Relaxed point defects in YNiAl4 (Cmcm)

Each is one defect in a periodic cell, named by the atoms that it adds and removes. Nearby atoms may have rearranged, and its site needn't be the most stable one. Unless it was free, the lattice is the bulk crystal's, which may come from another functional.

One interstitial H atom (Al16HNi4Y4), relaxed in r2SCAN with the lattice free:
25
Lattice="0 0 -13.2255 -4.0421 0.0004 -19.8383 6.0625 7.6921 39.6766" pbc="T T T"
Al 0.003 1.186 -8.27
Ni 0.003 3.481 -8.266
Al -0.012 4.782 -6.264
Y -0.024 1.781 -4.961
Al -0.012 4.782 -3.657
Al 0.003 1.186 -1.652
Ni 0.003 3.481 -1.656
Al 0.02 4.782 0.346
Y 0.029 1.783 1.652
Al 0.02 4.782 2.958
Al 2.024 2.922 3.642
Y 2.026 5.891 4.964
Al 2.025 2.928 6.21
H 2.022 2.666 8.265
Ni 2.026 4.212 8.265
Al 2.029 6.51 8.265
Al 2.025 2.928 10.319
Y 2.026 5.891 11.566
Al 2.024 2.922 12.888
Ni 2.025 4.204 14.878
Al 2.024 6.496 14.878
Al 4.047 7.682 19.823
Al 4.047 7.682 23.158
Al 4.044 7.683 26.451
Al 4.044 7.683 29.755
